Relaxed structures: I4/mcm Ta5Si3(101) on I4/mcm Mo5Si3(101)

1 cell of Ta5Si3(101) on 1 of Mo5Si3(101), with [11-1] along [1-1-1]; the film is strained by −3.0% and −3.2% in the plane and +2.8% along its normal. The learned potential PET-MAD placed the film on the substrate, for up to three pairs of terminations. DFT then relaxed up to 6 Å on each side of the interface, with the rest of the substrate held and the rest of the film rigid, and the same atoms of each slab alone.

The interface (30 Mo, 36 Si and 30 Ta atoms), relaxed in r2SCAN+rVV10:
96
Lattice="7.2378 0 0 0.8266 7.1904 0 0 0 40.32" pbc="T T F"
Mo 5.937 2.335 7.213
Mo 3.893 6.493 7.74
Si 1.044 2.914 7.833
Si 4.407 4.053 8.04
Mo 0.631 0.463 8.158
Mo 6.782 4.979 8.235
Si 5.298 0.2 8.385
Mo 3.266 1.764 8.485
Mo 2.178 4.838 9.013
Mo 6.07 2.445 9.65
Si 3.087 7.01 10.111
Mo 5.104 5.493 10.251
Mo 7.76 6.93 10.344
Si 3.736 3.326 10.393
Mo 1.385 2.185 10.53
Si 7.346 4.36 10.767
Mo 4.258 0.912 11.176
Mo 2.355 4.995 11.814
Si 6.511 1.505 12.233
Mo 5.234 3.676 12.45
Si 2.893 2.58 12.564
Mo 6.925 6.175 12.564
Mo 1.537 0.379 12.678
Si 4.367 6.053 12.925
Mo 0.552 3.382 13.32
Mo 4.408 1.04 13.989
Si 1.423 5.561 14.37
Mo 3.414 4.048 14.638
Si 2.07 1.848 14.745
Mo 6.114 5.444 14.745
Mo 6.963 0.76 14.838
Si 5.691 2.916 15.098
Mo 3.431 6.616 15.446
Mo 0.719 3.529 16.199
Si 4.849 0.028 16.584
Mo 3.602 2.191 16.793
Si 1.258 1.097 16.912
Mo 5.271 4.711 16.915
Mo 0.722 6.092 17.017
Si 2.729 4.571 17.292
Mo 6.158 1.903 17.625
Mo 3.574 6.76 18.36
Si 6.978 4.076 18.75
Mo 1.778 2.556 18.982
Si 0.406 0.378 19.072
Mo 4.467 3.967 19.111
Mo 6.161 6.486 19.237
Si 4.022 1.431 19.47
Ta 1.793 5.148 19.887
Ta 6.31 2.042 20.568
Si 4.048 5.759 20.961
Ta 1.897 0.754 21.209
Si 7.657 6.837 21.349
Ta 3.649 3.225 21.357
Ta 6.307 4.666 21.511
Si 1.072 3.106 21.835
Ta 4.514 0.403 22.222
Ta 1.924 5.316 22.853
Si 5.356 2.627 23.255
Ta 0.123 1.059 23.529
Ta 2.802 2.51 23.681
Si 6.854 6.074 23.685
Ta 4.533 4.992 23.855
Si 3.225 7.181 24.12
Ta 7.34 3.692 24.54
Ta 4.705 0.564 25.175
Si 2.411 4.268 25.583
Ta 1.104 6.46 25.838
Ta 2.011 1.753 26.01
Si 6.024 5.373 26.012
Ta 4.678 3.194 26.183
Si 6.698 1.635 26.433
Ta 3.708 6.136 26.835
Ta 7.514 3.848 27.512
Si 3.696 1.158 27.912
Ta 6.547 6.795 28.165
Ta 1.156 1.047 28.332
Si 5.201 4.62 28.314
Ta 2.889 3.537 28.493
Si 1.583 5.725 28.738
Ta 5.732 2.237 29.123
Ta 3.886 6.279 29.808
Si 0.813 2.806 30.221
Ta 6.704 4.968 30.42
Si 4.37 3.887 30.618
Ta 0.384 0.269 30.669
Ta 3.064 1.702 30.784
Si 5.115 0.186 30.95
Ta 2.075 4.716 31.544
Ta 5.943 2.367 32.08
Ta 4.948 5.474 32.558
Si 2.879 6.961 32.657
Ta 1.303 2.206 32.897
Si 3.668 3.198 32.985
Ta 7.505 6.889 33.009
Si 7.194 4.383 33.176

The strained slab of I4/mcm Ta5Si3(101) alone (18 Si and 30 Ta atoms), relaxed in r2SCAN+rVV10:
48
Lattice="7.2378 0 0 0.8266 7.1904 0 0 0 26.88" pbc="T T F"
Ta 1.678 4.916 6.955
Ta 6.295 2.101 7.449
Si 3.99 5.728 7.676
Si 7.6 6.849 7.81
Ta 1.862 0.749 8.014
Ta 3.75 3.19 7.952
Ta 6.29 4.676 8.396
Si 1.074 3.091 8.667
Ta 4.517 0.399 8.941
Ta 1.907 5.363 9.6
Si 5.358 2.641 9.983
Ta 0.128 1.058 10.245
Ta 2.849 2.545 10.389
Si 6.853 6.104 10.458
Ta 4.539 5.018 10.639
Si 2.421 0.038 10.839
Ta 7.347 3.698 11.293
Ta 4.724 0.596 11.912
Si 2.424 4.279 12.327
Ta 1.129 6.481 12.578
Ta 2.035 1.773 12.75
Si 6.048 5.394 12.752
Ta 4.702 3.214 12.923
Si 6.723 1.656 13.173
Ta 3.733 6.156 13.575
Ta 7.538 3.868 14.252
Si 3.721 1.179 14.652
Ta 6.571 6.815 14.905
Ta 1.18 1.068 15.072
Si 5.226 4.64 15.054
Ta 2.913 3.558 15.233
Si 1.607 5.745 15.478
Ta 5.756 2.258 15.863
Ta 3.91 6.3 16.548
Si 0.837 2.827 16.961
Ta 6.729 4.989 17.16
Ta 0.408 0.289 17.409
Si 4.395 3.907 17.358
Ta 3.088 1.722 17.524
Si 5.139 0.207 17.69
Ta 2.099 4.736 18.284
Ta 5.968 2.388 18.82
Ta 4.972 5.495 19.298
Si 2.903 6.982 19.397
Ta 1.327 2.227 19.637
Si 3.693 3.219 19.725
Ta 7.529 6.91 19.749
Si 7.218 4.404 19.916

The interface (30 Mo, 36 Si and 30 Ta atoms), relaxed in r2SCAN+rVV10:
96
Lattice="7.2378 0 0 0.8266 7.1904 0 0 0 40.32" pbc="T T F"
Mo 3.924 6.407 7.353
Si 0.824 2.881 7.558
Si 4.524 3.94 7.583
Mo 0.645 0.376 7.715
Mo 6.766 5.128 7.806
Si 5.258 0.384 7.942
Mo 3.126 1.823 8.095
Mo 2.204 4.797 8.519
Mo 6.033 2.496 9.119
Si 3.06 7.007 9.674
Mo 5.086 5.521 9.796
Mo 7.744 6.927 9.877
Si 3.746 3.345 9.95
Mo 1.382 2.195 10.102
Si 7.331 4.357 10.287
Mo 4.254 0.913 10.707
Mo 2.345 4.998 11.336
Si 6.513 1.524 11.738
Mo 5.246 3.683 11.988
Si 2.905 2.59 12.123
Mo 6.924 6.182 12.103
Mo 1.537 0.379 12.215
Si 4.367 6.053 12.462
Mo 0.552 3.382 12.856
Mo 4.408 1.04 13.526
Si 1.419 5.56 13.921
Mo 3.414 4.054 14.181
Si 2.07 1.849 14.287
Mo 6.107 5.445 14.28
Mo 6.958 0.764 14.377
Si 5.689 2.922 14.63
Mo 3.43 6.618 14.993
Mo 0.719 3.528 15.735
Si 4.852 0.04 16.11
Mo 3.591 2.207 16.341
Si 1.252 1.1 16.453
Mo 5.271 4.711 16.455
Mo 0.716 6.094 16.553
Si 2.716 4.58 16.845
Mo 6.157 1.913 17.16
Mo 3.577 6.762 17.9
Si 7.008 4.103 18.302
Mo 1.77 2.573 18.528
Si 0.406 0.357 18.604
Mo 4.478 3.971 18.639
Mo 6.141 6.504 18.754
Si 4.015 1.443 18.99
Mo 1.795 5.176 19.401
Ta 6.309 2.035 20.086
Si 4.016 5.753 20.482
Ta 1.893 0.768 20.726
Si 7.658 6.824 20.847
Ta 3.643 3.229 20.875
Ta 6.302 4.666 21.029
Si 1.06 3.108 21.343
Ta 4.501 0.405 21.729
Ta 1.912 5.309 22.361
Si 5.344 2.626 22.774
Ta 7.348 1.051 23.036
Ta 2.787 2.511 23.191
Si 6.838 6.071 23.194
Ta 4.514 4.999 23.351
Si 3.207 7.18 23.637
Ta 7.328 3.691 24.052
Ta 4.691 0.57 24.678
Si 2.396 4.269 25.099
Ta 1.083 6.454 25.349
Ta 1.995 1.754 25.517
Si 6.005 5.373 25.514
Ta 4.666 3.198 25.69
Si 6.687 1.639 25.94
Ta 3.697 6.14 26.341
Ta 7.503 3.852 27.018
Si 3.685 1.163 27.419
Ta 6.536 6.799 27.671
Ta 1.133 1.048 27.843
Si 5.186 4.62 27.843
Ta 2.868 3.53 28.015
Si 1.576 5.73 28.277
Ta 5.7 2.228 28.648
Ta 3.896 6.313 29.293
Si 0.785 2.81 29.726
Ta 6.714 5.007 29.926
Si 4.368 3.915 30.107
Ta 0.382 0.279 30.228
Ta 3.055 1.738 30.356
Si 5.09 0.211 30.543
Ta 2.091 4.701 31.037
Ta 5.894 2.459 31.607
Ta 4.948 5.461 32.081
Si 2.807 6.848 32.309
Ta 1.324 2.127 32.455
Ta 7.425 6.922 32.609
Si 3.606 3.324 32.654
Si 7.248 4.385 32.687
Ta 4.08 0.9 33.047

The strained slab of I4/mcm Ta5Si3(101) alone (18 Si and 30 Ta atoms), relaxed in r2SCAN+rVV10:
48
Lattice="7.2378 0 0 0.8266 7.1904 0 0 0 25.92" pbc="T T F"
Ta 6.265 2.02 6.565
Si 7.619 6.77 6.944
Ta 3.776 3.156 7.019
Si 3.912 5.685 6.971
Ta 1.823 0.775 7.142
Si 1.081 3.155 7.516
Ta 6.221 4.648 7.506
Ta 4.492 0.414 8.002
Ta 1.848 5.348 8.604
Si 5.296 2.638 9.092
Ta 7.319 1.083 9.278
Ta 2.772 2.554 9.394
Si 6.822 6.127 9.509
Ta 4.49 5.032 9.683
Si 2.363 0.044 9.864
Ta 7.308 3.726 10.34
Ta 4.67 0.612 10.965
Si 2.393 4.285 11.354
Ta 1.096 6.474 11.617
Ta 2 1.777 11.774
Si 6.011 5.41 11.805
Ta 4.67 3.222 11.966
Si 6.691 1.664 12.217
Ta 3.701 6.164 12.618
Ta 7.507 3.876 13.295
Si 3.689 1.187 13.695
Ta 6.54 6.823 13.948
Ta 1.137 1.073 14.119
Si 5.19 4.645 14.12
Ta 2.872 3.554 14.291
Si 1.58 5.754 14.554
Ta 5.704 2.252 14.924
Ta 3.9 6.337 15.57
Si 0.789 2.835 16.003
Ta 6.718 5.032 16.203
Si 4.372 3.939 16.384
Ta 0.386 0.304 16.504
Ta 3.059 1.762 16.633
Si 5.094 0.235 16.819
Ta 2.095 4.726 17.313
Ta 5.897 2.484 17.884
Ta 4.952 5.485 18.358
Si 2.811 6.873 18.586
Ta 1.328 2.151 18.732
Si 3.61 3.349 18.931
Ta 7.429 6.946 18.885
Si 7.252 4.409 18.964
Ta 4.084 0.924 19.324

The interface (30 Mo, 36 Si and 30 Ta atoms), relaxed in r2SCAN+rVV10:
96
Lattice="7.2378 0 0 0.8266 7.1904 0 0 0 40.32" pbc="T T F"
Si 0.787 2.928 7.172
Si 4.502 4.052 7.304
Mo 0.52 0.455 7.408
Mo 6.793 5.144 7.473
Si 5.087 0.335 7.696
Mo 3.052 1.905 7.702
Mo 2.185 4.788 8.217
Mo 6.024 2.475 8.745
Si 3.071 6.999 9.15
Mo 5.095 5.503 9.449
Mo 7.739 6.963 9.531
Si 3.754 3.337 9.571
Mo 1.381 2.209 9.716
Si 7.333 4.35 9.9
Mo 4.235 0.894 10.291
Mo 2.342 4.992 10.953
Si 6.492 1.523 11.38
Mo 5.24 3.68 11.608
Si 2.902 2.582 11.738
Mo 6.922 6.175 11.728
Mo 1.53 0.371 11.82
Si 4.367 6.053 12.079
Mo 0.552 3.382 12.474
Mo 4.408 1.04 13.144
Si 1.419 5.56 13.538
Mo 3.423 4.043 13.786
Si 2.067 1.843 13.899
Mo 6.099 5.438 13.899
Mo 6.954 0.761 14.007
Si 5.688 2.917 14.252
Mo 3.429 6.613 14.607
Mo 0.711 3.53 15.355
Si 4.854 0.036 15.721
Mo 3.589 2.196 15.961
Si 1.249 1.097 16.07
Mo 5.271 4.708 16.077
Mo 0.722 6.085 16.161
Si 2.717 4.576 16.457
Mo 6.147 1.914 16.782
Mo 3.577 6.768 17.516
Si 7.003 4.074 17.933
Mo 1.772 2.568 18.127
Si 0.385 0.371 18.226
Mo 4.466 3.968 18.25
Mo 6.136 6.467 18.363
Si 4.048 1.439 18.623
Mo 1.795 5.178 19.001
Mo 6.326 2.022 19.718
Si 4.016 5.741 20.104
Ta 1.902 0.754 20.328
Si 7.65 6.827 20.441
Ta 3.624 3.224 20.478
Ta 6.298 4.627 20.61
Si 1.043 3.077 20.927
Ta 4.504 0.42 21.299
Ta 1.892 5.293 21.958
Si 5.336 2.615 22.383
Ta 7.342 1.047 22.641
Ta 2.778 2.497 22.783
Si 6.823 6.067 22.775
Ta 4.505 4.98 22.934
Si 3.197 7.163 23.219
Ta 7.317 3.684 23.64
Ta 4.673 0.556 24.265
Si 2.382 4.261 24.684
Ta 1.062 6.441 24.944
Ta 1.977 1.742 25.104
Si 5.986 5.358 25.104
Ta 4.636 3.173 25.287
Si 6.673 1.633 25.528
Ta 3.683 6.134 25.929
Ta 7.488 3.845 26.606
Si 3.671 1.156 27.006
Ta 6.521 6.793 27.259
Ta 1.119 1.042 27.43
Si 5.172 4.614 27.431
Ta 2.854 3.524 27.602
Si 1.54 5.711 27.854
Ta 5.678 2.219 28.238
Ta 3.863 6.309 28.894
Si 0.738 2.79 29.323
Ta 6.69 4.999 29.537
Si 4.375 3.898 29.708
Ta 0.305 0.271 29.76
Ta 3.03 1.757 29.912
Si 5.029 0.175 30.204
Ta 2.087 4.626 30.593
Ta 5.88 2.42 31.244
Si 2.895 6.939 31.485
Ta 4.92 5.338 31.754
Ta 1.323 2.115 32.108
Ta 7.509 6.828 32.186
Si 3.687 3.162 32.468
Si 7.212 4.295 32.544
Ta 4.074 0.723 32.723
Ta 2.33 5.102 33.217

The strained slab of I4/mcm Ta5Si3(101) alone (18 Si and 30 Ta atoms), relaxed in r2SCAN+rVV10:
48
Lattice="7.2378 0 0 0.8266 7.1904 0 0 0 26.88" pbc="T T F"
Si 4.028 5.654 6.978
Ta 3.704 3.136 7.098
Si 7.581 6.86 7.104
Ta 1.885 0.648 7.172
Ta 6.281 4.599 7.531
Si 1.08 3.034 7.588
Ta 4.493 0.482 8.053
Ta 1.899 5.309 8.558
Si 5.292 2.658 9.188
Ta 7.349 1.106 9.323
Ta 2.792 2.56 9.463
Si 6.854 6.117 9.471
Ta 4.518 5.05 9.682
Si 2.353 0.025 9.876
Ta 7.349 3.724 10.325
Ta 4.659 0.57 10.976
Si 2.397 4.287 11.401
Ta 1.086 6.472 11.612
Ta 1.988 1.77 11.789
Si 6.019 5.382 11.81
Ta 4.655 3.202 11.973
Si 6.686 1.655 12.225
Ta 3.696 6.156 12.626
Ta 7.502 3.868 13.303
Si 3.684 1.179 13.704
Ta 6.534 6.815 13.956
Ta 1.132 1.064 14.127
Si 5.185 4.636 14.128
Ta 2.867 3.546 14.3
Si 1.553 5.733 14.551
Ta 5.691 2.241 14.935
Ta 3.876 6.331 15.592
Si 0.751 2.813 16.02
Ta 6.703 5.021 16.234
Si 4.388 3.92 16.405
Ta 0.318 0.293 16.457
Ta 3.043 1.779 16.609
Si 5.043 0.197 16.902
Ta 2.1 4.648 17.29
Ta 5.893 2.442 17.942
Si 2.908 6.961 18.183
Ta 4.933 5.36 18.451
Ta 1.337 2.137 18.806
Ta 7.522 6.85 18.883
Si 3.701 3.184 19.166
Si 7.225 4.317 19.241
Ta 4.087 0.746 19.421
Ta 2.343 5.124 19.915
